Relaxed structures: P42/mnm ZnF2(101) on R-3 La4Ti3O12(0001)

2 cells of ZnF2(101) on 2 of La4Ti3O12(0001), with [10-1] along [1-210]; the film is strained by +2.6% and −1.5% in the plane and −0.5% along its normal. The learned potential PET-MAD placed the film on the substrate, for up to three pairs of terminations. DFT then relaxed up to 6 Å on each side of the interface, with the rest of the substrate held and the rest of the film rigid, and the same atoms of each slab alone.

The interface (56 F, 24 La, 72 O, 18 Ti and 28 Zn atoms), relaxed in r2SCAN+rVV10:
198
Lattice="5.5496 0 0 0 9.6121 0 0 0 57.6" pbc="T T F"
O 3.93 0.423 7.305
O 1.173 1.196 7.306
La 0 3.211 7.275
O 3.224 3.193 7.305
O 1.155 5.229 7.305
O 3.948 6.003 7.306
O 0.45 7.999 7.305
La 2.775 8.017 7.275
Ti 2.774 1.603 8.085
Ti 5.548 6.41 8.085
La 5.548 0.001 9.213
La 2.773 4.807 9.213
O 4.364 2.112 9.425
O 1.534 2.727 9.418
O 5.191 4.768 9.416
O 1.59 6.918 9.425
O 4.309 7.533 9.418
O 2.417 9.574 9.416
Ti 0 3.204 10.556
Ti 2.775 8.01 10.556
O 0.339 1.615 11.61
O 4.009 3.713 11.613
O 1.22 4.294 11.602
O 3.114 6.421 11.61
O 1.234 8.519 11.613
O 3.995 9.1 11.602
La 2.775 1.602 11.709
La 0 6.408 11.709
Ti 0 0 12.893
Ti 2.775 4.806 12.893
O 1.602 0.502 13.708
O 4.314 1.136 13.708
O 2.409 3.168 13.708
O 4.377 5.308 13.708
O 1.539 5.942 13.708
O 5.183 7.974 13.708
La 0 3.204 14.01
La 2.775 8.01 14.01
La 2.775 1.602 15.709
La 0 6.408 15.709
O 0.366 1.638 16.011
O 4.01 3.67 16.011
O 1.173 4.304 16.011
O 3.141 6.444 16.011
O 1.236 8.476 16.011
O 3.948 9.11 16.011
Ti 0 0 16.826
Ti 2.775 4.806 16.826
La 0 3.204 18.01
La 2.775 8.01 18.01
O 1.549 0.525 18.127
O 4.321 1.079 18.127
O 2.454 3.202 18.127
O 4.324 5.331 18.127
O 1.546 5.885 18.127
O 5.229 8.008 18.127
Ti 2.775 1.602 19.206
Ti 0 6.408 19.206
O 3.095 0.002 20.286
O 1.229 2.125 20.286
O 4.001 2.679 20.286
O 0.32 4.808 20.286
O 4.004 6.931 20.286
O 1.226 7.486 20.286
La 0 0 20.403
La 2.775 4.806 20.403
Ti 0 3.204 21.587
Ti 2.775 8.01 21.587
O 5.183 1.566 22.402
O 1.602 3.706 22.402
O 4.314 4.34 22.402
O 2.409 6.372 22.402
O 4.377 8.512 22.402
O 1.539 9.146 22.402
La 2.775 1.602 22.704
La 0 6.408 22.704
La 0 0 24.403
La 2.775 4.806 24.403
O 3.141 0.036 24.705
O 1.236 2.068 24.705
O 3.948 2.702 24.705
O 0.366 4.842 24.705
O 4.01 6.874 24.705
O 1.173 7.508 24.705
Ti 0 3.204 25.52
Ti 2.775 8.01 25.52
O 5.219 1.507 26.728
La 2.762 1.608 26.706
La 0.005 6.39 26.716
O 2.473 6.351 26.747
O 1.543 3.699 26.824
O 4.346 4.244 26.871
O 4.322 8.483 26.865
O 1.559 8.989 26.895
Ti 5.543 0.007 27.875
Ti 2.762 4.856 27.897
O 4.031 0.59 28.949
O 1.209 1.135 28.871
O 1.192 5.393 28.886
O 3.045 3.266 29.021
O 3.923 5.932 29.037
La 5.539 3.27 29.105
La 2.756 8.006 29.141
O 0.264 8.108 29.207
Ti 2.754 1.561 30.242
Ti 0.122 6.454 30.482
O 2.415 9.536 30.945
O 5.215 4.78 31
O 1.452 2.505 31.127
O 1.81 6.646 31.132
La 0.02 0.232 31.218
O 4.205 2.196 31.182
La 2.815 4.553 31.203
O 4.792 7.553 31.703
F 4.066 0.173 33.271
F 1.256 4.419 33.26
F 1.084 9.181 33.328
F 3.875 4.986 33.38
Zn 4.944 7.962 33.608
Zn 2.409 0.907 33.902
Zn 5.173 3.517 33.863
Zn 2.245 5.865 34.113
F 0.673 1.935 34.48
F 3.454 2.538 34.498
F 0.502 6.67 34.644
F 3.271 7.408 34.604
F 4.98 4.269 35.748
F 5.003 9.059 35.688
F 2.247 0.196 35.765
F 2.177 4.919 35.847
Zn 0.501 0.969 36.381
Zn 3.296 3.351 36.428
Zn 0.488 5.83 36.512
Zn 3.355 8.276 36.464
F 4.414 1.873 37.178
F 1.627 2.476 37.191
F 4.386 6.713 37.224
F 1.659 7.321 37.19
F 0.425 0.064 38.261
F 3.195 4.316 38.264
F 0.425 4.87 38.261
F 3.195 9.122 38.264
Zn 4.341 0.988 39.036
Zn 1.567 3.392 39.036
Zn 4.341 5.794 39.036
Zn 1.567 8.198 39.036
F 2.711 1.916 39.814
F 5.489 2.467 39.81
F 2.711 6.723 39.814
F 5.489 7.273 39.81
F 4.26 0.064 40.85
F 1.479 4.316 40.853
F 4.26 4.87 40.85
F 1.479 9.122 40.853
Zn 2.626 0.988 41.625
Zn 5.401 3.392 41.625
Zn 2.626 5.794 41.625
Zn 5.401 8.198 41.625
F 0.996 1.916 42.403
F 3.774 2.467 42.399
F 0.996 6.723 42.403
F 3.774 7.273 42.399
F 2.545 0.064 43.44
F 5.314 4.316 43.442
F 2.545 4.87 43.44
F 5.314 9.122 43.442
Zn 0.911 0.988 44.214
Zn 3.686 3.392 44.215
Zn 0.911 5.794 44.214
Zn 3.686 8.198 44.215
F 4.83 1.916 44.992
F 2.059 2.467 44.988
F 4.83 6.723 44.992
F 2.059 7.273 44.988
F 0.839 0.076 46.038
F 3.606 4.304 46.041
F 0.839 4.882 46.038
F 3.606 9.111 46.041
Zn 4.744 0.955 46.811
Zn 1.967 3.421 46.814
Zn 4.744 5.761 46.811
Zn 1.967 8.227 46.814
F 3.091 1.896 47.481
F 0.312 2.481 47.485
F 3.091 6.702 47.481
F 0.312 7.287 47.485
F 4.603 0.059 48.683
F 1.83 4.319 48.686
F 4.603 4.865 48.683
F 1.83 9.125 48.686
Zn 2.936 1.126 49.326
Zn 0.16 3.252 49.328
Zn 2.936 5.932 49.326
Zn 0.16 8.058 49.328
F 1.38 1.936 50.092
F 4.153 2.444 50.094
F 1.38 6.742 50.092
F 4.153 7.25 50.094

The strained slab of P42/mnm ZnF2(101) alone (56 F and 28 Zn atoms), relaxed in r2SCAN+rVV10:
84
Lattice="5.5496 0 0 0 9.6121 0 0 0 30.24" pbc="T T F"
F 3.865 0.164 6.653
F 1.087 4.458 6.655
F 3.864 4.969 6.651
F 1.088 9.267 6.655
Zn 2.309 0.972 7.418
Zn 5.08 3.65 7.419
Zn 2.308 5.776 7.419
Zn 5.08 8.457 7.421
F 0.637 2.039 8.062
F 3.413 2.585 8.064
F 0.636 6.844 8.062
F 3.412 7.391 8.063
F 2.156 0.202 9.265
F 4.93 4.42 9.266
F 2.154 5.006 9.265
F 4.928 9.229 9.267
Zn 0.5 1.143 9.934
Zn 3.274 3.481 9.935
Zn 0.498 5.949 9.933
Zn 3.273 8.288 9.935
F 4.406 2.021 10.705
F 1.631 2.602 10.704
F 4.406 6.83 10.707
F 1.631 7.408 10.704
F 0.414 0.188 11.756
F 3.183 4.439 11.758
F 0.414 4.994 11.756
F 3.183 9.245 11.758
Zn 4.33 1.112 12.53
Zn 1.555 3.516 12.53
Zn 4.33 5.918 12.53
Zn 1.555 8.322 12.53
F 2.7 2.04 13.308
F 5.478 2.591 13.304
F 2.7 6.846 13.308
F 5.478 7.396 13.304
F 4.249 0.188 14.345
F 1.468 4.439 14.348
F 4.249 4.994 14.345
F 1.468 9.245 14.348
Zn 2.615 1.112 15.12
Zn 5.39 3.516 15.12
Zn 2.615 5.918 15.12
Zn 5.39 8.322 15.12
F 0.984 2.04 15.897
F 3.763 2.591 15.894
F 0.984 6.846 15.897
F 3.763 7.396 15.894
F 2.534 0.188 16.934
F 5.303 4.439 16.937
F 2.534 4.994 16.934
F 5.303 9.245 16.937
Zn 0.9 1.112 17.709
Zn 3.675 3.516 17.709
Zn 0.9 5.918 17.709
Zn 3.675 8.322 17.709
F 4.819 2.04 18.487
F 2.048 2.591 18.483
F 4.819 6.846 18.487
F 2.048 7.396 18.483
F 0.828 0.2 19.533
F 3.595 4.428 19.535
F 0.828 5.006 19.533
F 3.595 9.234 19.535
Zn 4.733 1.079 20.306
Zn 1.956 3.545 20.308
Zn 4.733 5.885 20.306
Zn 1.956 8.351 20.308
F 3.079 2.019 20.976
F 0.3 2.605 20.98
F 3.079 6.825 20.976
F 0.3 7.411 20.98
F 4.592 0.182 22.178
F 1.819 4.443 22.18
F 4.592 4.989 22.178
F 1.819 9.249 22.18
Zn 2.925 1.249 22.821
Zn 0.149 3.375 22.823
Zn 2.925 6.055 22.821
Zn 0.149 8.181 22.823
F 1.369 2.059 23.586
F 4.142 2.568 23.589
F 1.369 6.865 23.586
F 4.142 7.374 23.589
